Relaxed point defects in ZrWO4 (I41/amd)

Each is one defect in a periodic cell, named by the atoms that it adds and removes. Nearby atoms may have rearranged, and its site needn't be the most stable one. Unless it was free, the lattice is the bulk crystal's, which may come from another functional.

One O vacancy (O63W16Zr16, net moment 32 μB), relaxed in r2SCAN+U:
95
Lattice="-10.0519 0 0 0 -10.0519 0 15.0778 15.0778 10.0546" pbc="T T T"
O -3.791 -7.552 0.01
O -6.278 -5.011 0.013
O -1.251 -5.014 0.011
O -3.793 -2.526 0.013
O -6.275 0.023 0.025
O -1.091 0.015 0.015
O -8.846 -2.452 0.051
W -7.576 1.189 1.184
Zr -5.045 -6.294 1.259
Zr 0 -6.289 1.263
W -7.535 -3.766 1.259
W -2.531 -3.786 1.25
Zr -5.017 -1.269 1.263
Zr -0.057 -1.325 1.327
W -2.503 1.26 1.26
O 1.199 -0.003 2.415
O -3.812 -5.003 2.518
O -1.289 -5.002 2.522
O 1.222 -5.01 2.502
O 3.724 -4.973 2.513
O -1.236 -2.554 2.516
O -6.248 -2.539 2.495
O -3.74 -2.547 2.526
O -3.812 0.028 2.499
O -1.316 0.032 2.544
O 3.731 0.042 2.534
O -3.712 2.466 2.516
O -1.219 2.481 2.483
O 1.294 2.465 2.509
O 1.291 -2.571 2.554
O -6.201 2.532 2.556
W 0.003 -3.787 3.782
W 5.022 -3.77 3.775
Zr -2.541 -1.247 3.802
Zr 2.523 -1.247 3.76
W -0.003 1.257 3.753
W 5.026 1.264 3.771
Zr 2.527 3.746 3.751
Zr -2.517 3.766 3.771
O 3.762 -2.504 5.008
O -1.2 -0.001 5.048
O 1.252 -0.001 4.982
O 3.824 0.009 5.038
O 6.274 -0.004 5.015
O -1.245 2.511 4.965
O 1.207 2.508 5.029
O 3.783 2.518 5.047
O 6.233 2.515 5.049
O -1.199 5.018 5.043
O 1.256 5.03 5.008
O 3.831 5.026 5.032
O 6.283 5.025 5.049
O -1.265 7.528 5.023
O 1.186 7.539 5.043
O 6.213 7.534 5.037
Zr 2.51 1.259 6.282
Zr 7.559 1.281 6.306
W 0.003 3.755 6.279
W 5.029 3.769 6.3
Zr 2.488 6.27 6.255
Zr 7.552 6.266 6.299
W -0.007 8.793 6.281
W 5.03 8.814 6.271
O 8.942 2.426 7.423
O 3.829 2.536 7.54
O 3.7 4.989 7.537
O 11.254 5.007 7.524
O 8.838 7.542 7.533
O 3.799 7.572 7.515
O 6.324 7.609 7.527
O 11.258 10.038 7.512
O 6.237 10.053 7.522
O 1.342 2.568 7.561
O 6.349 2.58 7.579
O 6.203 5.047 7.614
O 8.739 4.956 7.556
O 1.294 7.579 7.552
O 3.729 10.022 7.556
O 8.739 9.973 7.568
Zr 4.97 6.359 8.734
W 12.579 3.764 8.791
Zr 10.061 6.286 8.784
W 7.541 8.792 8.794
W 12.547 8.813 8.802
Zr 5.031 11.319 8.789
Zr 10.029 11.323 8.788
W 7.458 3.877 8.912
O 11.422 5.015 10.041
O 6.24 7.454 10.041
O 8.714 7.553 10.045
O 13.723 7.565 10.037
O 6.348 10.043 10.041
O 11.374 10.041 10.045
O 8.706 12.583 10.03
O 13.722 12.561 10.049

One W vacancy (O64W15Zr16, net moment 26 μB), relaxed in r2SCAN+U:
95
Lattice="-10.0519 0 0 0 -10.0519 0 15.0778 15.0778 10.0546" pbc="T T T"
O -6.334 -7.549 0.013
O -3.718 -7.549 0.013
O -8.766 -5.034 0.003
O -6.319 -5.032 0.021
O -3.733 -5.032 0.021
O -1.286 -5.034 0.003
O -8.766 -2.505 0.003
O -6.319 -2.507 0.021
O -3.733 -2.507 0.021
O -1.286 -2.505 0.003
O -6.334 0.01 0.013
O -3.718 0.01 0.013
Zr -5.026 -6.276 1.274
Zr 0 -6.294 1.276
W -7.548 -3.769 1.271
W -2.504 -3.769 1.271
Zr -5.026 -1.263 1.274
Zr 0 -1.245 1.276
W -7.6 1.256 1.297
W -2.452 1.256 1.297
O -1.413 -0.047 2.348
O 1.413 -0.047 2.348
O -1.413 2.56 2.348
O 1.413 2.56 2.348
O -3.767 -5.001 2.52
O -1.242 -4.989 2.533
O 1.242 -4.989 2.533
O 3.767 -5.001 2.52
O -1.242 -2.55 2.533
O 1.242 -2.55 2.533
O -3.767 -2.538 2.52
O 3.767 -2.538 2.52
O -6.273 0.058 2.503
O -3.779 0.058 2.503
O -6.273 2.455 2.503
O -3.779 2.455 2.503
W 0 -3.769 3.777
W 5.026 -3.769 3.77
Zr -2.487 -1.23 3.77
Zr 2.487 -1.23 3.77
W 5.026 1.256 3.764
Zr -2.487 3.743 3.77
Zr 2.487 3.743 3.77
O 3.794 -2.511 5.021
O 6.258 -2.511 5.021
O 3.807 0.015 5.008
O 6.245 0.015 5.008
O 3.807 2.498 5.008
O 6.245 2.498 5.008
O -1.198 5.036 5.038
O 1.198 5.036 5.038
O 3.794 5.024 5.021
O 6.258 5.024 5.021
O -1.198 7.529 5.038
O 1.198 7.529 5.038
O -1.304 -0.157 5.193
O 1.304 -0.157 5.193
O -1.304 2.67 5.193
O 1.304 2.67 5.193
W 0 3.709 6.244
W 0 8.856 6.244
Zr 2.502 1.256 6.265
Zr 7.55 1.256 6.265
W 5.026 3.76 6.27
Zr 2.519 6.282 6.267
Zr 7.533 6.282 6.267
W 5.026 8.805 6.27
O 3.762 2.542 7.538
O 6.29 2.542 7.538
O 1.246 4.974 7.528
O 3.763 4.99 7.52
O 6.289 4.99 7.52
O 8.806 4.974 7.528
O 1.246 7.59 7.528
O 3.763 7.575 7.52
O 6.289 7.575 7.52
O 8.806 7.59 7.528
O 3.762 10.022 7.538
O 6.29 10.022 7.538
O 8.826 2.547 7.581
O 11.278 2.547 7.581
O 8.826 10.018 7.581
O 11.278 10.018 7.581
W 7.541 3.772 8.798
W 12.563 3.772 8.798
Zr 5.026 6.282 8.754
Zr 10.052 6.282 8.798
W 7.541 8.793 8.798
W 12.563 8.793 8.798
Zr 5.026 11.308 8.798
Zr 10.052 11.308 8.842
O 6.317 5.057 10.015
O 13.787 5.057 10.015
O 6.317 7.508 10.015
O 13.787 7.508 10.015
